Relaxed surfaces of HfNTi (P-3m1)

Miller indices refer to the conventional cell with roughly a = 3.1 Å, c = 9.8 Å. A slab's termination, or an adsorbate's site, needn't be the most stable one. Unless it was free, the lattice is the bulk crystal's, which may come from another functional.

A (10-12) slab (10 Hf, 10 N and 10 Ti atoms), relaxed in r2SCAN:
30
Lattice="3.1168 0 0 0 11.3335 0 0 0 24.9521" pbc="T T F"
Hf 0 6.683 7.512
N 1.558 5.162 7.658
Ti 1.558 1.149 7.815
N 0 11.152 7.773
Hf 1.558 9.584 7.925
Ti 0 3.78 8.071
Hf 1.558 5.504 9.919
Ti 0 11.234 9.974
N 0 3.878 10.101
N 1.558 9.8 10.13
Hf 0 8.215 10.234
Ti 1.558 2.438 10.325
Hf 0 4.166 12.293
Ti 1.558 9.934 12.255
N 1.558 2.572 12.465
N 0 8.524 12.487
Ti 0 1.161 12.697
Hf 1.558 6.929 12.659
Ti 0 8.657 14.627
Hf 1.558 2.881 14.718
N 0 1.296 14.822
N 1.558 7.218 14.851
Hf 0 5.591 15.033
Ti 1.558 11.195 14.978
Ti 1.558 7.315 16.881
Hf 0 1.511 17.027
Ti 0 9.947 17.137
N 1.558 11.277 17.179
N 0 5.934 17.294
Hf 1.558 4.412 17.44

A (0001) slab (4 Hf, 4 N and 4 Ti atoms), relaxed in r2SCAN:
12
Lattice="3.1168 0 0 -1.5584 2.6993 0 0 0 32.3066" pbc="T T F"
Hf 0 1.8 7.54
N 0 0 8.853
Ti 1.558 0.9 9.94
Ti 0 1.8 12.4
N 0 0 13.494
Hf 1.558 0.9 14.839
Hf 0 1.8 17.467
N 0 0 18.813
Ti 1.558 0.9 19.907
Ti 0 1.8 22.367
N 0 0 23.453
Hf 1.558 0.9 24.767

A (10-13) slab (10 Hf, 10 N and 10 Ti atoms), relaxed in r2SCAN:
30
Lattice="3.1168 0 0 1.5584 12.8405 0 0 0 24.5177" pbc="T T F"
Hf 1.558 0.461 7.615
N 3.117 2.051 7.67
Ti 1.558 3.356 7.922
N 1.558 7.39 8.492
Ti 3.117 5.967 8.637
Hf 3.117 8.937 8.603
Hf 1.558 11.594 9.589
N 1.558 0.35 9.754
Ti 3.117 1.777 9.845
Ti 1.558 4.231 10.607
N 3.117 5.699 10.656
Hf 1.558 7.325 10.785
Hf 3.117 9.89 11.627
Ti 1.558 0.082 11.83
N 1.558 11.489 11.815
Ti 3.117 2.545 12.688
N 1.558 3.978 12.702
Hf 3.117 5.577 12.891
Hf 1.558 8.142 13.733
N 3.117 9.769 13.862
Ti 1.558 11.236 13.911
Ti 1.558 0.85 14.673
N 3.117 2.277 14.763
Hf 1.558 3.874 14.928
Hf 3.117 6.531 15.914
Ti 3.117 9.5 15.881
N 1.558 8.078 16.026
Ti 1.558 12.111 16.596
N 1.558 0.576 16.848
Hf 3.117 2.166 16.903

A (10-14) slab (12 Hf, 12 N and 12 Ti atoms), relaxed in r2SCAN:
36
Lattice="3.1168 0 0 0 14.6929 0 0 0 26.4973" pbc="T T F"
Hf 1.558 0.291 7.627
N 0 1.832 7.931
Ti 1.558 3.073 8.365
Hf 0 12.903 9.288
Ti 0 5.538 9.425
N 1.558 6.957 9.48
N 1.558 14.469 9.714
Hf 0 8.478 9.813
Ti 0 1.174 10.019
Ti 1.558 3.528 11.132
Hf 1.558 10.963 11.158
N 0 4.969 11.379
N 0 12.517 11.513
Hf 1.558 6.563 11.738
Ti 1.558 13.91 11.702
Ti 0 1.532 12.942
Hf 0 8.994 12.931
N 1.558 2.951 13.159
N 1.558 10.566 13.338
Hf 0 4.523 13.567
Ti 0 11.986 13.555
Hf 1.558 6.955 14.759
Ti 1.558 14.3 14.795
N 0 1 14.984
N 0 8.548 15.118
Hf 1.558 2.555 15.339
Ti 1.558 9.99 15.366
Ti 0 12.343 16.478
Hf 0 5.04 16.684
N 1.558 13.741 16.783
N 1.558 6.56 17.017
Ti 0 7.98 17.072
Hf 0 0.615 17.209
Ti 1.558 10.445 18.132
N 0 11.685 18.566
Hf 1.558 13.226 18.87
